Relaxed structures from a DFT study of an adlayer of CN on Si-terminated TiSi(210) (axes b < c < a)

They can include metastable forms and reference structures, such as a clean host or a free molecule. Learned potentials proposed many of the starting structures, and made any amorphous part.

A slab (C9N9Si32Ti32), relaxed in rev-vdW-DF2 with the first 36 atoms held:
82
Lattice="10.9641 0 0 -4.5495 8.8918 0 0 0 25" pbc="T T F"
Si -0.157 1.901 6
Si 4.657 3.206 6
Si -2.432 6.347 6
Si 2.382 7.652 6
Ti 2.087 3.151 6.142
Ti 6.984 4.295 6.142
Ti -0.188 7.597 6.142
Ti 4.709 8.741 6.142
Ti 1.447 0.019 6.636
Ti 6.344 1.162 6.636
Ti -0.828 4.465 6.636
Ti 4.069 5.608 6.636
Si 3.774 1.107 6.778
Si 8.588 2.413 6.778
Si 1.499 5.553 6.778
Si 6.313 6.859 6.778
Si 8.401 0.67 8.426
Si 2.251 1.975 8.426
Si 6.126 5.116 8.426
Si -0.024 6.421 8.426
Ti -0.319 1.92 8.568
Ti 4.578 3.064 8.568
Ti -2.594 6.366 8.568
Ti 2.303 7.51 8.568
Ti 7.73 3.234 9.062
Ti 1.663 4.377 9.062
Ti 5.455 7.68 9.062
Ti -0.612 8.823 9.062
Si 6.182 1.181 9.204
Si -0.907 4.322 9.204
Si 3.907 5.627 9.204
Si -3.182 8.768 9.204
Si -0.155 0.744 10.852
Si 3.72 3.885 10.852
Si -2.43 5.19 10.852
Si 1.445 8.331 10.852
Ti 8.245 0.683 10.99
Ti 2.16 1.845 11.024
Ti 5.97 5.121 11.011
Ti -0.099 6.278 10.983
Ti 5.323 1.986 11.511
Ti -0.776 3.155 11.461
Ti 3.049 6.421 11.476
Ti -3.005 7.602 11.498
Si 7.646 3.093 11.642
Si 1.471 4.377 11.624
Si -0.775 8.867 11.613
Si 5.4 7.502 11.661
Si 1.126 2.574 13.241
Si -0.872 7.178 13.243
Si 3.867 8.367 13.243
Si 6.015 3.916 13.252
Ti 10.683 0.538 13.404
Ti 3.489 3.909 13.353
Ti 1.322 8.421 13.42
Ti -2.384 5.043 13.475
Ti 2.908 0.899 13.942
Ti 7.815 1.944 13.94
Ti 0.67 5.185 13.949
Ti 5.67 6.327 14.129
Si 2.841 6.434 14.177
Si -3.066 7.544 14.154
Si 5.202 1.826 14.281
Si -0.899 2.94 14.46
N 2.449 2.665 14.787
C 7.362 3.699 14.84
C 1.842 3.789 14.822
N 6.804 4.841 14.87
C 6.799 0.256 15.183
C -1.218 5.528 15.182
C 5.973 8.067 15.265
C -2.242 8.292 15.628
N 10.595 0.301 15.666
C 3.818 6.207 15.72
N 7.607 0.85 15.849
N -0.267 5.84 15.841
C 5.055 2.551 15.973
N 2.988 0.203 16.167
C -0.603 2.979 16.283
N 4.66 6.017 16.521
N 4.884 2.999 17.037
N -0.464 2.988 17.441

A slab (C9N9Si32Ti32), relaxed in rev-vdW-DF2 with the first 36 atoms held:
82
Lattice="10.9641 0 0 -4.5495 8.8918 0 0 0 25" pbc="T T F"
Si -0.157 1.901 6
Si 4.657 3.206 6
Si -2.432 6.347 6
Si 2.382 7.652 6
Ti 2.087 3.151 6.142
Ti 6.984 4.295 6.142
Ti -0.188 7.597 6.142
Ti 4.709 8.741 6.142
Ti 1.447 0.019 6.636
Ti 6.344 1.162 6.636
Ti -0.828 4.465 6.636
Ti 4.069 5.608 6.636
Si 3.774 1.107 6.778
Si 8.588 2.413 6.778
Si 1.499 5.553 6.778
Si 6.313 6.859 6.778
Si 8.401 0.67 8.426
Si 2.251 1.975 8.426
Si 6.126 5.116 8.426
Si -0.024 6.421 8.426
Ti -0.319 1.92 8.568
Ti 4.578 3.064 8.568
Ti -2.594 6.366 8.568
Ti 2.303 7.51 8.568
Ti 7.73 3.234 9.062
Ti 1.663 4.377 9.062
Ti 5.455 7.68 9.062
Ti -0.612 8.823 9.062
Si 6.182 1.181 9.204
Si -0.907 4.322 9.204
Si 3.907 5.627 9.204
Si -3.182 8.768 9.204
Si -0.155 0.744 10.852
Si 3.72 3.885 10.852
Si -2.43 5.19 10.852
Si 1.445 8.331 10.852
Ti 8.245 0.683 10.988
Ti 2.165 1.839 11.016
Ti 5.974 5.124 10.98
Ti -0.098 6.279 10.981
Ti 5.33 1.996 11.547
Ti -0.772 3.151 11.462
Ti 3.047 6.419 11.478
Ti -3.008 7.597 11.502
Si 1.471 4.375 11.616
Si -0.776 8.859 11.619
Si 7.655 3.094 11.659
Si 5.395 7.499 11.654
Si 1.142 2.552 13.216
Si 5.983 3.95 13.23
Si -0.877 7.158 13.247
Si 3.857 8.383 13.24
Ti 10.695 0.513 13.406
Ti 3.462 3.899 13.354
Ti 1.317 8.417 13.415
Ti -2.362 5.003 13.477
Ti 0.687 5.177 13.938
Ti 2.891 0.866 13.96
Ti 7.824 1.968 13.992
Ti 5.62 6.335 14.086
Si 2.839 6.443 14.18
Si -3.077 7.475 14.168
Si 5.174 1.81 14.253
Si -0.841 2.918 14.433
N 2.439 2.64 14.802
N 7.366 3.743 14.846
C 1.835 3.764 14.834
C 6.762 4.854 14.868
C 6.792 0.269 15.162
C -1.194 5.493 15.187
C 5.963 8.048 15.262
C -2.256 8.24 15.635
N 10.603 0.276 15.672
C 3.804 6.234 15.733
N 7.595 0.884 15.825
N -0.245 5.816 15.844
C 5.066 2.553 15.937
N 2.966 0.17 16.157
C -0.648 2.945 16.271
N 4.611 6.018 16.562
N 4.909 2.999 17.003
N -0.594 2.959 17.435

A slab (C9N9Si32Ti32), relaxed in rev-vdW-DF2 with the first 36 atoms held:
82
Lattice="10.9641 0 0 -4.5495 8.8918 0 0 0 25" pbc="T T F"
Si -0.157 1.901 6
Si 4.657 3.206 6
Si -2.432 6.347 6
Si 2.382 7.652 6
Ti 2.087 3.151 6.142
Ti 6.984 4.295 6.142
Ti -0.188 7.597 6.142
Ti 4.709 8.741 6.142
Ti 1.447 0.019 6.636
Ti 6.344 1.162 6.636
Ti -0.828 4.465 6.636
Ti 4.069 5.608 6.636
Si 3.774 1.107 6.778
Si 8.588 2.413 6.778
Si 1.499 5.553 6.778
Si 6.313 6.859 6.778
Si 8.401 0.67 8.426
Si 2.251 1.975 8.426
Si 6.126 5.116 8.426
Si -0.024 6.421 8.426
Ti -0.319 1.92 8.568
Ti 4.578 3.064 8.568
Ti -2.594 6.366 8.568
Ti 2.303 7.51 8.568
Ti 7.73 3.234 9.062
Ti 1.663 4.377 9.062
Ti 5.455 7.68 9.062
Ti -0.612 8.823 9.062
Si 6.182 1.181 9.204
Si -0.907 4.322 9.204
Si 3.907 5.627 9.204
Si -3.182 8.768 9.204
Si -0.155 0.744 10.852
Si 3.72 3.885 10.852
Si -2.43 5.19 10.852
Si 1.445 8.331 10.852
Ti 8.245 0.695 10.98
Ti 2.164 1.844 10.988
Ti 5.969 5.122 11.015
Ti -0.1 6.279 10.985
Ti 5.32 1.988 11.506
Ti -0.775 3.16 11.483
Ti 3.058 6.43 11.473
Ti -3.003 7.602 11.502
Si 1.472 4.392 11.649
Si -0.776 8.866 11.61
Si 7.639 3.097 11.651
Si 5.404 7.505 11.655
Si 1.141 2.537 13.201
Si 3.864 8.402 13.214
Si 5.994 3.906 13.261
Ti 3.479 3.978 13.347
Si -0.851 7.163 13.25
Ti 10.688 0.521 13.412
Ti 1.304 8.472 13.431
Ti -2.381 5.045 13.475
Ti 2.89 0.877 13.903
Ti 7.788 1.948 13.958
Ti 0.721 5.175 14.047
Ti 5.675 6.339 14.107
Si 2.855 6.513 14.142
Si -3.055 7.534 14.156
Si 5.109 1.874 14.371
Si -0.91 2.936 14.399
C 2.456 2.648 14.772
C 7.343 3.711 14.844
N 2.011 3.832 14.903
N 6.794 4.857 14.856
C 6.792 0.269 15.198
C -1.212 5.522 15.167
C 5.96 8.058 15.264
C -2.24 8.299 15.623
N 10.556 0.296 15.658
C 3.807 6.214 15.687
N -0.249 5.825 15.825
N 7.6 0.863 15.862
C 5.1 2.567 16.081
N 2.961 0.214 16.193
C -0.498 2.986 16.198
N 4.618 5.968 16.504
N 4.993 2.981 17.166
N -0.288 2.997 17.345

A slab (C10N10Si32Ti32), relaxed in rev-vdW-DF2 with the first 36 atoms held:
84
Lattice="10.9641 0 0 -4.5495 8.8918 0 0 0 25" pbc="T T F"
Si -0.157 1.901 6
Si 4.657 3.206 6
Si -2.432 6.347 6
Si 2.382 7.652 6
Ti 2.087 3.151 6.142
Ti 6.984 4.295 6.142
Ti -0.188 7.597 6.142
Ti 4.709 8.741 6.142
Ti 1.447 0.019 6.636
Ti 6.344 1.162 6.636
Ti -0.828 4.465 6.636
Ti 4.069 5.608 6.636
Si 3.774 1.107 6.778
Si 8.588 2.413 6.778
Si 1.499 5.553 6.778
Si 6.313 6.859 6.778
Si 8.401 0.67 8.426
Si 2.251 1.975 8.426
Si 6.126 5.116 8.426
Si -0.024 6.421 8.426
Ti -0.319 1.92 8.568
Ti 4.578 3.064 8.568
Ti -2.594 6.366 8.568
Ti 2.303 7.51 8.568
Ti 7.73 3.234 9.062
Ti 1.663 4.377 9.062
Ti 5.455 7.68 9.062
Ti -0.612 8.823 9.062
Si 6.182 1.181 9.204
Si -0.907 4.322 9.204
Si 3.907 5.627 9.204
Si -3.182 8.768 9.204
Si -0.155 0.744 10.852
Si 3.72 3.885 10.852
Si -2.43 5.19 10.852
Si 1.445 8.331 10.852
Ti 8.239 0.693 10.989
Ti 2.176 1.841 10.996
Ti 5.961 5.13 10.992
Ti -0.092 6.264 10.987
Ti 5.306 1.984 11.483
Ti -0.792 3.161 11.489
Ti 3.058 6.429 11.473
Ti -3.008 7.591 11.507
Si 7.622 3.1 11.617
Si 1.477 4.38 11.626
Si 5.405 7.508 11.641
Si -0.768 8.845 11.597
Si 1.127 2.56 13.213
Si 5.994 3.973 13.225
Si -0.921 7.138 13.238
Si 3.859 8.388 13.2
Ti -0.241 0.519 13.402
Ti 3.475 3.972 13.352
Ti -2.386 5.024 13.448
Ti 1.27 8.493 13.621
Ti 2.949 0.895 13.782
Ti 7.734 2.017 13.924
Ti 0.733 5.169 13.974
Ti 5.649 6.392 14.07
Si 2.853 6.511 14.165
Si -3.004 7.655 14.312
Si 5.089 2.088 14.368
Si -0.931 2.89 14.429
C 2.429 2.585 14.787
N 1.961 3.77 14.842
C 7.31 3.769 14.836
N 6.813 4.94 14.834
C -1.163 5.463 15.107
C 7.108 0.289 15.175
C 5.796 8.126 15.233
C 4.177 0.031 15.27
N 10.464 0.36 15.62
C 3.829 6.107 15.672
N -0.186 5.7 15.773
N 7.819 0.929 15.895
N 0.409 8.341 15.961
C 5.105 2.589 16.142
C -2.783 7.413 16.13
C -0.505 2.977 16.221
N 4.616 5.82 16.498
N 5.051 2.901 17.265
N -2.705 7.266 17.285
N -0.27 2.996 17.362

A slab (C10N10Si32Ti32), relaxed in rev-vdW-DF2 with the first 36 atoms held:
84
Lattice="10.9641 0 0 -4.5495 8.8918 0 0 0 25" pbc="T T F"
Si -0.157 1.901 6
Si 4.657 3.206 6
Si -2.432 6.347 6
Si 2.382 7.652 6
Ti 2.087 3.151 6.142
Ti 6.984 4.295 6.142
Ti -0.188 7.597 6.142
Ti 4.709 8.741 6.142
Ti 1.447 0.019 6.636
Ti 6.344 1.162 6.636
Ti -0.828 4.465 6.636
Ti 4.069 5.608 6.636
Si 3.774 1.107 6.778
Si 8.588 2.413 6.778
Si 1.499 5.553 6.778
Si 6.313 6.859 6.778
Si 8.401 0.67 8.426
Si 2.251 1.975 8.426
Si 6.126 5.116 8.426
Si -0.024 6.421 8.426
Ti -0.319 1.92 8.568
Ti 4.578 3.064 8.568
Ti -2.594 6.366 8.568
Ti 2.303 7.51 8.568
Ti 7.73 3.234 9.062
Ti 1.663 4.377 9.062
Ti 5.455 7.68 9.062
Ti -0.612 8.823 9.062
Si 6.182 1.181 9.204
Si -0.907 4.322 9.204
Si 3.907 5.627 9.204
Si -3.182 8.768 9.204
Si -0.155 0.744 10.852
Si 3.72 3.885 10.852
Si -2.43 5.19 10.852
Si 1.445 8.331 10.852
Ti 8.239 0.688 11.002
Ti 2.177 1.835 11.023
Ti 5.968 5.128 10.962
Ti -0.09 6.266 10.986
Ti 5.314 1.985 11.519
Ti -0.793 3.152 11.455
Ti 3.047 6.416 11.478
Ti -3.015 7.589 11.512
Si 7.633 3.101 11.632
Si 1.472 4.365 11.603
Si 5.397 7.497 11.634
Si -0.774 8.839 11.608
Si 1.12 2.567 13.211
Si 5.975 4.008 13.208
Si -0.936 7.128 13.237
Si 3.853 8.357 13.212
Ti -0.24 0.51 13.386
Ti 3.451 3.894 13.353
Ti -2.359 4.992 13.456
Ti 1.293 8.449 13.583
Ti 2.927 0.876 13.833
Ti 0.706 5.153 13.912
Ti 7.78 2.039 13.958
Ti 5.601 6.381 14.048
Si 5.138 2.011 14.246
Si 2.839 6.438 14.2
Si -3.036 7.564 14.316
Si -0.855 2.88 14.462
N 2.412 2.579 14.82
C 1.835 3.715 14.823
N 7.354 3.801 14.839
C 6.781 4.931 14.839
C 7.139 0.256 15.12
C -1.151 5.455 15.136
C 5.836 8.108 15.218
C 4.24 0.013 15.254
N 10.509 0.339 15.615
C 3.83 6.163 15.726
N 7.846 0.91 15.837
N -0.183 5.704 15.804
N 0.483 8.336 15.943
C 5.103 2.59 15.995
C -2.695 7.556 16.131
C -0.596 2.948 16.289
N 4.636 5.905 16.545
N 5.002 2.949 17.101
N -2.554 7.556 17.29
N -0.483 2.975 17.448

A slab (C10N10Si32Ti32), relaxed in rev-vdW-DF2 with the first 36 atoms held:
84
Lattice="10.9641 0 0 -4.5495 8.8918 0 0 0 25" pbc="T T F"
Si -0.157 1.901 6
Si 4.657 3.206 6
Si -2.432 6.347 6
Si 2.382 7.652 6
Ti 2.087 3.151 6.142
Ti 6.984 4.295 6.142
Ti -0.188 7.597 6.142
Ti 4.709 8.741 6.142
Ti 1.447 0.019 6.636
Ti 6.344 1.162 6.636
Ti -0.828 4.465 6.636
Ti 4.069 5.608 6.636
Si 3.774 1.107 6.778
Si 8.588 2.413 6.778
Si 1.499 5.553 6.778
Si 6.313 6.859 6.778
Si 8.401 0.67 8.426
Si 2.251 1.975 8.426
Si 6.126 5.116 8.426
Si -0.024 6.421 8.426
Ti -0.319 1.92 8.568
Ti 4.578 3.064 8.568
Ti -2.594 6.366 8.568
Ti 2.303 7.51 8.568
Ti 7.73 3.234 9.062
Ti 1.663 4.377 9.062
Ti 5.455 7.68 9.062
Ti -0.612 8.823 9.062
Si 6.182 1.181 9.204
Si -0.907 4.322 9.204
Si 3.907 5.627 9.204
Si -3.182 8.768 9.204
Si -0.155 0.744 10.852
Si 3.72 3.885 10.852
Si -2.43 5.19 10.852
Si 1.445 8.331 10.852
Ti 8.24 0.685 10.999
Ti 2.174 1.841 11.027
Ti 5.963 5.129 10.987
Ti -0.092 6.264 10.989
Ti 5.308 1.979 11.49
Ti -0.799 3.156 11.459
Ti 3.053 6.42 11.479
Ti -3.011 7.591 11.506
Si 7.624 3.098 11.614
Si 1.474 4.368 11.609
Si 5.403 7.503 11.645
Si -0.77 8.844 11.602
Si 1.111 2.586 13.231
Si 6.009 3.986 13.22
Si -0.933 7.146 13.235
Si 3.862 8.355 13.22
Ti -0.244 0.53 13.39
Ti 3.484 3.91 13.353
Ti -2.383 5.025 13.452
Ti 1.293 8.46 13.601
Ti 2.952 0.916 13.808
Ti 7.767 2.013 13.917
Ti 0.703 5.167 13.918
Ti 5.649 6.387 14.087
Si 2.848 6.442 14.199
Si 5.174 2.046 14.299
Si -3.005 7.668 14.316
Si -0.906 2.901 14.469
N 2.429 2.607 14.802
C 1.848 3.743 14.81
C 7.331 3.761 14.834
N 6.82 4.928 14.839
C -1.165 5.469 15.125
C 7.139 0.262 15.152
C 5.821 8.135 15.227
C 4.212 0.021 15.257
N 10.499 0.366 15.621
C 3.848 6.127 15.712
N -0.194 5.705 15.794
N 7.84 0.906 15.879
N 0.443 8.332 15.948
C 5.074 2.588 16.059
C -2.758 7.457 16.135
C -0.575 2.971 16.284
N 4.665 5.884 16.523
N 4.944 2.93 17.166
N -2.667 7.343 17.292
N -0.403 2.991 17.436

A slab (C11N11Si32Ti32), relaxed in rev-vdW-DF2 with the first 36 atoms held:
86
Lattice="10.9641 0 0 -4.5495 8.8918 0 0 0 25" pbc="T T F"
Si -0.157 1.901 6
Si 4.657 3.206 6
Si -2.432 6.347 6
Si 2.382 7.652 6
Ti 2.087 3.151 6.142
Ti 6.984 4.295 6.142
Ti -0.188 7.597 6.142
Ti 4.709 8.741 6.142
Ti 1.447 0.019 6.636
Ti 6.344 1.162 6.636
Ti -0.828 4.465 6.636
Ti 4.069 5.608 6.636
Si 3.774 1.107 6.778
Si 8.588 2.413 6.778
Si 1.499 5.553 6.778
Si 6.313 6.859 6.778
Si 8.401 0.67 8.426
Si 2.251 1.975 8.426
Si 6.126 5.116 8.426
Si -0.024 6.421 8.426
Ti -0.319 1.92 8.568
Ti 4.578 3.064 8.568
Ti -2.594 6.366 8.568
Ti 2.303 7.51 8.568
Ti 7.73 3.234 9.062
Ti 1.663 4.377 9.062
Ti 5.455 7.68 9.062
Ti -0.612 8.823 9.062
Si 6.182 1.181 9.204
Si -0.907 4.322 9.204
Si 3.907 5.627 9.204
Si -3.182 8.768 9.204
Si -0.155 0.744 10.852
Si 3.72 3.885 10.852
Si -2.43 5.19 10.852
Si 1.445 8.331 10.852
Ti 8.235 0.691 11.004
Ti 2.197 1.839 10.973
Ti 5.98 5.163 10.951
Ti -0.093 6.247 10.976
Ti 5.298 1.983 11.495
Ti -0.769 3.149 11.483
Ti 3.028 6.423 11.504
Ti -3.053 7.589 11.523
Si 7.652 3.068 11.647
Si 5.352 7.533 11.597
Si -0.78 8.822 11.614
Si 1.486 4.419 11.692
Si 1.182 2.524 13.118
Si 5.971 3.976 13.099
Si -1.025 6.986 13.158
Si 3.675 8.342 13.178
Ti -0.216 0.472 13.341
Ti 3.493 3.929 13.48
Ti -2.437 4.946 13.466
Ti 1.181 8.546 13.537
Ti 2.95 0.882 13.83
Ti 5.714 6.373 13.846
Ti 7.89 1.88 14.07
Si 5.228 2.002 14.22
Si -0.824 3.149 14.25
Ti 0.703 5.392 14.257
Si 3.199 6.269 14.366
Si -3.051 7.746 14.36
N 0.021 7.294 14.608
N 9.129 0.346 14.69
N 2.266 2.541 14.715
N 6.725 4.846 14.716
C 1.723 3.702 14.794
C 7.237 3.68 14.776
C 5.085 8.068 14.78
C -0.595 8.409 15.157
C 6.474 0.517 15.328
C -1.389 5.069 15.306
C 4.687 3.082 15.623
C -0.429 2.313 15.854
N 4.211 4.074 16.047
C 2.547 6.588 16.056
C -3.27 7.226 16.115
N 7.054 1.13 16.172
N -0.585 5.213 16.176
C -0.528 8.691 16.547
N -0.077 1.679 16.77
N 2.069 6.662 17.121
N -3.538 6.926 17.211
N 3.952 0.171 17.652

A slab (C11N11Si32Ti32), relaxed in rev-vdW-DF2 with the first 36 atoms held:
86
Lattice="10.9641 0 0 -4.5495 8.8918 0 0 0 25" pbc="T T F"
Si -0.157 1.901 6
Si 4.657 3.206 6
Si -2.432 6.347 6
Si 2.382 7.652 6
Ti 2.087 3.151 6.142
Ti 6.984 4.295 6.142
Ti -0.188 7.597 6.142
Ti 4.709 8.741 6.142
Ti 1.447 0.019 6.636
Ti 6.344 1.162 6.636
Ti -0.828 4.465 6.636
Ti 4.069 5.608 6.636
Si 3.774 1.107 6.778
Si 8.588 2.413 6.778
Si 1.499 5.553 6.778
Si 6.313 6.859 6.778
Si 8.401 0.67 8.426
Si 2.251 1.975 8.426
Si 6.126 5.116 8.426
Si -0.024 6.421 8.426
Ti -0.319 1.92 8.568
Ti 4.578 3.064 8.568
Ti -2.594 6.366 8.568
Ti 2.303 7.51 8.568
Ti 7.73 3.234 9.062
Ti 1.663 4.377 9.062
Ti 5.455 7.68 9.062
Ti -0.612 8.823 9.062
Si 6.182 1.181 9.204
Si -0.907 4.322 9.204
Si 3.907 5.627 9.204
Si -3.182 8.768 9.204
Si -0.155 0.744 10.852
Si 3.72 3.885 10.852
Si -2.43 5.19 10.852
Si 1.445 8.331 10.852
Ti 5.983 5.146 10.934
Ti 8.234 0.647 11.036
Ti 2.193 1.824 11.002
Ti -0.098 6.273 10.982
Ti 3.024 6.438 11.448
Ti 5.303 1.978 11.466
Ti -0.751 3.158 11.479
Ti -3.004 7.589 11.491
Si 7.664 3.043 11.556
Si 5.361 7.531 11.585
Si 1.502 4.406 11.696
Si -0.771 8.788 11.689
Si 6.047 3.92 13.059
Si 1.212 2.509 13.202
Si 3.772 8.136 13.314
Ti -0.096 0.347 13.438
Ti -2.352 4.806 13.378
Ti 3.556 3.992 13.516
Ti 1.246 8.589 13.487
Ti 6.019 6.337 13.695
Ti 7.813 1.955 13.864
Ti 0.726 5.22 14.05
Si -2.493 7.324 14.027
Ti 2.989 0.874 14.05
Si 5.219 2.035 14.24
Si -0.84 2.818 14.316
C -0.599 7.93 14.401
N 0.356 7.111 14.469
C 7.3 3.66 14.728
N 6.866 4.874 14.677
N 2.379 2.629 14.781
C 4.576 7.373 14.839
C 1.772 3.738 14.883
N 5.799 8.002 15.097
C 6.858 0.358 15.213
C -1.319 5.174 15.158
Si 3.517 5.933 15.307
C 4.754 3.293 15.529
N 4.292 4.369 15.816
N 7.671 0.955 15.86
C 2.21 0.381 15.957
Si -3.765 7.495 16.035
C -0.496 2.471 16.095
N -0.631 5.353 16.112
C 2.488 6.308 16.788
N -2.934 8.822 16.901
N -0.331 2.142 17.202
C 6.814 6.214 17.29
N 1.856 6.71 17.681
N 6.505 5.355 18.012

A slab (C11N11Si32Ti32), relaxed in rev-vdW-DF2 with the first 36 atoms held:
86
Lattice="10.9641 0 0 -4.5495 8.8918 0 0 0 25" pbc="T T F"
Si -0.157 1.901 6
Si 4.657 3.206 6
Si -2.432 6.347 6
Si 2.382 7.652 6
Ti 2.087 3.151 6.142
Ti 6.984 4.295 6.142
Ti -0.188 7.597 6.142
Ti 4.709 8.741 6.142
Ti 1.447 0.019 6.636
Ti 6.344 1.162 6.636
Ti -0.828 4.465 6.636
Ti 4.069 5.608 6.636
Si 3.774 1.107 6.778
Si 8.588 2.413 6.778
Si 1.499 5.553 6.778
Si 6.313 6.859 6.778
Si 8.401 0.67 8.426
Si 2.251 1.975 8.426
Si 6.126 5.116 8.426
Si -0.024 6.421 8.426
Ti -0.319 1.92 8.568
Ti 4.578 3.064 8.568
Ti -2.594 6.366 8.568
Ti 2.303 7.51 8.568
Ti 7.73 3.234 9.062
Ti 1.663 4.377 9.062
Ti 5.455 7.68 9.062
Ti -0.612 8.823 9.062
Si 6.182 1.181 9.204
Si -0.907 4.322 9.204
Si 3.907 5.627 9.204
Si -3.182 8.768 9.204
Si -0.155 0.744 10.852
Si 3.72 3.885 10.852
Si -2.43 5.19 10.852
Si 1.445 8.331 10.852
Ti 5.985 5.158 10.938
Ti 8.239 0.689 10.998
Ti 2.2 1.835 10.969
Ti -0.093 6.247 10.98
Ti 5.305 1.987 11.52
Ti -0.765 3.15 11.481
Ti 3.024 6.423 11.506
Ti -3.056 7.586 11.507
Si 5.348 7.531 11.585
Si -0.782 8.815 11.618
Si 7.66 3.065 11.656
Si 1.488 4.418 11.692
Si 1.178 2.507 13.104
Si 5.957 3.966 13.099
Si -1.048 6.981 13.166
Si 3.673 8.362 13.177
Ti -0.219 0.456 13.344
Ti 3.471 3.919 13.487
Ti -2.436 4.929 13.467
Ti 1.177 8.511 13.522
Ti 2.911 0.847 13.836
Ti 5.684 6.371 13.809
Ti 7.896 1.906 14.106
Si 5.163 1.949 14.183
Si -0.8 3.146 14.255
Ti 0.699 5.392 14.25
Si 3.173 6.283 14.356
Si -3.091 7.68 14.397
N 0.008 7.285 14.616
N 9.127 0.347 14.695
N 2.243 2.525 14.713
C 1.711 3.692 14.794
N 7.246 3.721 14.792
C 6.693 4.861 14.754
C 5.065 8.057 14.778
C -0.603 8.399 15.167
C 6.459 0.521 15.297
C -1.386 5.06 15.308
C 4.685 3.021 15.607
C -0.437 2.314 15.869
N 7.052 1.171 16.106
N 4.217 3.987 16.094
C 2.547 6.588 16.058
N -0.591 5.21 16.185
C -3.229 7.275 16.19
C -0.503 8.692 16.553
N -0.119 1.699 16.81
N 2.082 6.659 17.129
N -3.425 7.035 17.317
N 4.016 0.184 17.656

A slab (C11N11Si32Ti32), relaxed in rev-vdW-DF2 with the first 36 atoms held:
86
Lattice="10.9641 0 0 -4.5495 8.8918 0 0 0 25" pbc="T T F"
Si -0.157 1.901 6
Si 4.657 3.206 6
Si -2.432 6.347 6
Si 2.382 7.652 6
Ti 2.087 3.151 6.142
Ti 6.984 4.295 6.142
Ti -0.188 7.597 6.142
Ti 4.709 8.741 6.142
Ti 1.447 0.019 6.636
Ti 6.344 1.162 6.636
Ti -0.828 4.465 6.636
Ti 4.069 5.608 6.636
Si 3.774 1.107 6.778
Si 8.588 2.413 6.778
Si 1.499 5.553 6.778
Si 6.313 6.859 6.778
Si 8.401 0.67 8.426
Si 2.251 1.975 8.426
Si 6.126 5.116 8.426
Si -0.024 6.421 8.426
Ti -0.319 1.92 8.568
Ti 4.578 3.064 8.568
Ti -2.594 6.366 8.568
Ti 2.303 7.51 8.568
Ti 7.73 3.234 9.062
Ti 1.663 4.377 9.062
Ti 5.455 7.68 9.062
Ti -0.612 8.823 9.062
Si 6.182 1.181 9.204
Si -0.907 4.322 9.204
Si 3.907 5.627 9.204
Si -3.182 8.768 9.204
Si -0.155 0.744 10.852
Si 3.72 3.885 10.852
Si -2.43 5.19 10.852
Si 1.445 8.331 10.852
Ti 2.235 1.869 10.857
Ti 5.972 5.164 10.941
Ti 8.234 0.7 11.016
Ti -0.087 6.276 11.027
Ti 5.306 1.961 11.451
Ti -0.749 3.123 11.49
Ti 3.019 6.43 11.464
Ti -3.075 7.618 11.486
Si 7.627 3.086 11.617
Si -0.804 8.841 11.648
Si 1.492 4.37 11.733
Si 5.341 7.546 11.662
Si 1.008 1.716 12.88
Si 5.865 3.918 13.065
Si -1.244 7.051 13.169
Si 3.648 8.173 13.212
Ti 3.34 3.806 13.543
Ti -2.499 4.92 13.479
Ti 1.2 8.484 13.463
Ti 7.777 1.915 13.922
Ti 5.633 6.226 13.851
Ti 10.367 0.158 14.01
Si 5.09 1.911 14.113
Si -0.761 3.144 14.082
Ti 0.683 5.389 14.121
Ti 2.911 0.599 14.212
N 2.001 2.435 14.489
C 1.372 3.53 14.571
N 6.649 4.767 14.748
Si -3.179 7.439 14.673
C 7.187 3.62 14.764
C -0.391 7.976 14.9
C 4.728 7.752 15.035
N 0.535 7.173 15.11
N 6.656 0.434 15.201
C -1.356 4.933 15.237
C -0.742 1.976 15.518
C 4.589 2.977 15.56
N 4.336 6.686 15.594
Si 3.106 5.496 15.705
N 4.002 3.96 15.912
C 7.226 0.939 16.131
N -0.48 1.001 16.145
N -0.54 4.974 16.113
C 3.116 0.753 16.301
C -3.195 6.877 16.434
C 2.274 5.686 17.324
N 3.323 0.939 17.442
N 7.572 6.521 17.528
N 1.762 5.894 18.348
